Relaxed structures from a DFT study of these cases:
- triangular 10-atom Ru islands on the (0001) surface of Ru (P63/mmc); unreconstructed, one layer high on the crystal's own sites, 6×6 cell, one bounded by A steps (square microfacets) and one by B steps (triangular microfacets)
- a triangular 10-atom Ru island on the (0001) surface of Ru (P63/mmc); unreconstructed, one layer high on the crystal's own sites, 6×6 cell

They can include metastable forms, forms that only their symmetry keeps from distorting, and reference structures, such as a clean host or a free molecule. Many lattices were held, and may come from another functional.

A slab (154 Ru atoms), relaxed in PBEsol with the first 72 atoms held:
154
Lattice="16.1202 0 0 8.0601 13.9605 0 0 0 20.4" pbc="T T F"
Ru 2.687 1.551 5.524
Ru 5.373 1.551 5.524
Ru 8.06 1.551 5.524
Ru 10.747 1.551 5.524
Ru 13.434 1.551 5.524
Ru 16.12 1.551 5.524
Ru 4.03 3.878 5.524
Ru 6.717 3.878 5.524
Ru 9.403 3.878 5.524
Ru 12.09 3.878 5.524
Ru 14.777 3.878 5.524
Ru 17.464 3.878 5.524
Ru 5.373 6.205 5.524
Ru 8.06 6.205 5.524
Ru 10.747 6.205 5.524
Ru 13.433 6.205 5.524
Ru 16.12 6.205 5.524
Ru 18.807 6.205 5.524
Ru 6.717 8.531 5.524
Ru 9.403 8.531 5.524
Ru 12.09 8.531 5.524
Ru 14.777 8.531 5.524
Ru 17.464 8.531 5.524
Ru 20.15 8.531 5.524
Ru 8.06 10.858 5.524
Ru 10.747 10.858 5.524
Ru 13.433 10.858 5.524
Ru 16.12 10.858 5.524
Ru 18.807 10.858 5.524
Ru 21.494 10.858 5.524
Ru 9.403 13.185 5.524
Ru 12.09 13.185 5.524
Ru 14.777 13.185 5.524
Ru 17.464 13.185 5.524
Ru 20.15 13.185 5.524
Ru 22.837 13.185 5.524
Ru 1.343 0.776 7.641
Ru 4.03 0.776 7.641
Ru 6.717 0.776 7.641
Ru 9.403 0.776 7.641
Ru 12.09 0.776 7.641
Ru 14.777 0.776 7.641
Ru 2.687 3.102 7.641
Ru 5.373 3.102 7.641
Ru 8.06 3.102 7.641
Ru 10.747 3.102 7.641
Ru 13.434 3.102 7.641
Ru 16.12 3.102 7.641
Ru 4.03 5.429 7.641
Ru 6.717 5.429 7.641
Ru 9.403 5.429 7.641
Ru 12.09 5.429 7.641
Ru 14.777 5.429 7.641
Ru 17.464 5.429 7.641
Ru 5.373 7.756 7.641
Ru 8.06 7.756 7.641
Ru 10.747 7.756 7.641
Ru 13.433 7.756 7.641
Ru 16.12 7.756 7.641
Ru 18.807 7.756 7.641
Ru 6.717 10.083 7.641
Ru 9.403 10.083 7.641
Ru 12.09 10.083 7.641
Ru 14.777 10.083 7.641
Ru 17.464 10.083 7.641
Ru 20.15 10.083 7.641
Ru 8.06 12.409 7.641
Ru 10.747 12.409 7.641
Ru 13.433 12.409 7.641
Ru 16.12 12.409 7.641
Ru 18.807 12.409 7.641
Ru 21.494 12.409 7.641
Ru 2.699 1.558 9.748
Ru 10.734 1.558 9.748
Ru 13.433 1.572 9.729
Ru 16.12 1.572 9.729
Ru 6.717 8.517 9.748
Ru 8.078 10.847 9.729
Ru 21.475 10.847 9.729
Ru 9.422 13.174 9.729
Ru 20.132 13.174 9.729
Ru 22.837 13.185 9.719
Ru 5.367 1.557 9.766
Ru 8.067 1.557 9.766
Ru 4.031 3.869 9.766
Ru 6.717 3.878 9.783
Ru 9.402 3.869 9.766
Ru 12.085 3.881 9.751
Ru 14.777 3.882 9.752
Ru 17.469 3.881 9.751
Ru 5.381 6.208 9.766
Ru 8.052 6.208 9.766
Ru 10.75 6.207 9.755
Ru 13.437 6.208 9.758
Ru 16.117 6.208 9.758
Ru 18.804 6.207 9.755
Ru 9.404 8.525 9.751
Ru 12.095 8.532 9.758
Ru 14.777 8.531 9.763
Ru 17.459 8.532 9.758
Ru 20.15 8.525 9.751
Ru 10.751 10.856 9.752
Ru 13.435 10.854 9.758
Ru 16.119 10.854 9.758
Ru 18.803 10.856 9.752
Ru 12.096 13.188 9.751
Ru 14.777 13.181 9.755
Ru 17.458 13.188 9.751
Ru 1.324 0.765 11.796
Ru 6.717 0.767 11.806
Ru 12.109 0.765 11.796
Ru 14.777 0.791 11.822
Ru 5.375 3.103 11.828
Ru 8.058 3.103 11.828
Ru 4.022 5.434 11.806
Ru 6.717 5.427 11.828
Ru 9.411 5.434 11.806
Ru 12.089 5.416 11.799
Ru 14.777 5.431 11.801
Ru 17.465 5.416 11.799
Ru 10.735 7.761 11.799
Ru 13.45 7.765 11.802
Ru 16.104 7.765 11.802
Ru 18.819 7.761 11.799
Ru 6.717 10.105 11.796
Ru 12.092 10.082 11.801
Ru 14.777 10.064 11.802
Ru 17.462 10.082 11.801
Ru 8.073 12.402 11.822
Ru 13.423 12.417 11.799
Ru 16.131 12.417 11.799
Ru 21.481 12.402 11.822
Ru 4.092 0.727 11.892
Ru 9.341 0.727 11.892
Ru 13.443 3.131 11.861
Ru 16.111 3.131 11.861
Ru 2.676 3.18 11.892
Ru 10.758 3.18 11.892
Ru 5.3 7.727 11.892
Ru 8.133 7.727 11.892
Ru 9.433 10.076 11.861
Ru 20.121 10.076 11.861
Ru 10.767 12.387 11.861
Ru 18.787 12.387 11.861
Ru 2.666 1.539 13.714
Ru 10.768 1.539 13.714
Ru 6.717 8.556 13.714
Ru 13.413 1.443 13.824
Ru 16.14 1.443 13.824
Ru 7.956 10.895 13.824
Ru 21.598 10.895 13.824
Ru 22.837 13.185 13.846
Ru 9.32 13.257 13.824
Ru 20.234 13.257 13.824

A slab (154 Ru atoms), relaxed in PBEsol with the first 72 atoms held:
154
Lattice="16.1202 0 0 8.0601 13.9605 0 0 0 20.4" pbc="T T F"
Ru 2.687 1.551 5.524
Ru 5.373 1.551 5.524
Ru 8.06 1.551 5.524
Ru 10.747 1.551 5.524
Ru 13.434 1.551 5.524
Ru 16.12 1.551 5.524
Ru 4.03 3.878 5.524
Ru 6.717 3.878 5.524
Ru 9.403 3.878 5.524
Ru 12.09 3.878 5.524
Ru 14.777 3.878 5.524
Ru 17.464 3.878 5.524
Ru 5.373 6.205 5.524
Ru 8.06 6.205 5.524
Ru 10.747 6.205 5.524
Ru 13.433 6.205 5.524
Ru 16.12 6.205 5.524
Ru 18.807 6.205 5.524
Ru 6.717 8.531 5.524
Ru 9.403 8.531 5.524
Ru 12.09 8.531 5.524
Ru 14.777 8.531 5.524
Ru 17.464 8.531 5.524
Ru 20.15 8.531 5.524
Ru 8.06 10.858 5.524
Ru 10.747 10.858 5.524
Ru 13.433 10.858 5.524
Ru 16.12 10.858 5.524
Ru 18.807 10.858 5.524
Ru 21.494 10.858 5.524
Ru 9.403 13.185 5.524
Ru 12.09 13.185 5.524
Ru 14.777 13.185 5.524
Ru 17.464 13.185 5.524
Ru 20.15 13.185 5.524
Ru 22.837 13.185 5.524
Ru 1.343 0.776 7.641
Ru 4.03 0.776 7.641
Ru 6.717 0.776 7.641
Ru 9.403 0.776 7.641
Ru 12.09 0.776 7.641
Ru 14.777 0.776 7.641
Ru 2.687 3.102 7.641
Ru 5.373 3.102 7.641
Ru 8.06 3.102 7.641
Ru 10.747 3.102 7.641
Ru 13.434 3.102 7.641
Ru 16.12 3.102 7.641
Ru 4.03 5.429 7.641
Ru 6.717 5.429 7.641
Ru 9.403 5.429 7.641
Ru 12.09 5.429 7.641
Ru 14.777 5.429 7.641
Ru 17.464 5.429 7.641
Ru 5.373 7.756 7.641
Ru 8.06 7.756 7.641
Ru 10.747 7.756 7.641
Ru 13.433 7.756 7.641
Ru 16.12 7.756 7.641
Ru 18.807 7.756 7.641
Ru 6.717 10.083 7.641
Ru 9.403 10.083 7.641
Ru 12.09 10.083 7.641
Ru 14.777 10.083 7.641
Ru 17.464 10.083 7.641
Ru 20.15 10.083 7.641
Ru 8.06 12.409 7.641
Ru 10.747 12.409 7.641
Ru 13.433 12.409 7.641
Ru 16.12 12.409 7.641
Ru 18.807 12.409 7.641
Ru 21.494 12.409 7.641
Ru 2.683 1.549 9.746
Ru 5.368 1.535 9.733
Ru 8.066 1.535 9.733
Ru 10.75 1.549 9.746
Ru 4.013 3.881 9.733
Ru 6.717 3.878 9.725
Ru 9.42 3.881 9.733
Ru 5.362 6.217 9.733
Ru 8.071 6.217 9.733
Ru 10.753 6.208 9.743
Ru 18.801 6.208 9.743
Ru 6.717 8.535 9.746
Ru 14.777 13.178 9.743
Ru 22.837 13.185 9.747
Ru 13.429 1.553 9.753
Ru 16.125 1.553 9.753
Ru 12.099 3.877 9.75
Ru 14.777 3.88 9.76
Ru 17.455 3.877 9.75
Ru 13.442 6.204 9.762
Ru 16.112 6.204 9.762
Ru 9.407 8.54 9.75
Ru 12.094 8.539 9.762
Ru 14.777 8.531 9.761
Ru 17.46 8.539 9.762
Ru 20.147 8.54 9.75
Ru 8.06 10.853 9.753
Ru 10.748 10.857 9.76
Ru 13.429 10.851 9.762
Ru 16.125 10.851 9.762
Ru 18.805 10.857 9.76
Ru 21.494 10.853 9.753
Ru 9.407 13.188 9.753
Ru 12.085 13.178 9.75
Ru 17.469 13.178 9.75
Ru 20.146 13.188 9.753
Ru 14.777 0.771 11.796
Ru 5.377 3.105 11.834
Ru 8.056 3.105 11.834
Ru 13.445 3.096 11.809
Ru 16.109 3.096 11.809
Ru 6.717 5.424 11.834
Ru 12.096 5.426 11.805
Ru 14.777 5.424 11.801
Ru 17.457 5.426 11.805
Ru 10.747 7.763 11.805
Ru 13.444 7.762 11.801
Ru 16.11 7.762 11.801
Ru 18.806 7.763 11.805
Ru 9.404 10.096 11.809
Ru 12.085 10.085 11.801
Ru 14.777 10.071 11.801
Ru 17.468 10.085 11.801
Ru 20.15 10.096 11.809
Ru 8.056 12.411 11.796
Ru 10.736 12.403 11.809
Ru 13.428 12.406 11.805
Ru 16.126 12.406 11.805
Ru 18.818 12.403 11.809
Ru 21.497 12.411 11.796
Ru 4.046 0.707 11.894
Ru 6.717 0.744 11.859
Ru 9.387 0.707 11.894
Ru 1.321 0.763 11.856
Ru 12.113 0.763 11.856
Ru 2.635 3.151 11.894
Ru 10.798 3.151 11.894
Ru 4.003 5.445 11.859
Ru 9.431 5.445 11.859
Ru 5.306 7.776 11.894
Ru 8.128 7.776 11.894
Ru 6.717 10.109 11.856
Ru 2.814 1.625 13.791
Ru 10.619 1.625 13.791
Ru 5.356 1.657 13.841
Ru 8.077 1.657 13.841
Ru 4.113 3.81 13.841
Ru 9.32 3.81 13.841
Ru 6.717 3.878 13.848
Ru 5.474 6.167 13.841
Ru 7.96 6.167 13.841
Ru 6.717 8.384 13.791
